Relaxed surfaces of ThSb (Fm-3m)

Miller indices refer to the conventional cell with roughly a = 6.4 Å. A slab's termination, or an adsorbate's site, needn't be the most stable one. Unless it was free, the lattice is the bulk crystal's, which may come from another functional.

A (100) slab (5 Sb and 5 Th atoms), relaxed in r2SCAN+rVV10:
10
Lattice="4.4905 0 0 0 4.4905 0 0 0 28.3211" pbc="T T F"
Sb 2.245 2.245 7.573
Th 0 0 8.008
Th 2.245 2.245 10.885
Sb 0 0 11.058
Th 0 0 14.161
Sb 2.245 2.245 14.161
Sb 0 0 17.263
Th 2.245 2.245 17.436
Th 0 0 20.313
Sb 2.245 2.245 20.749
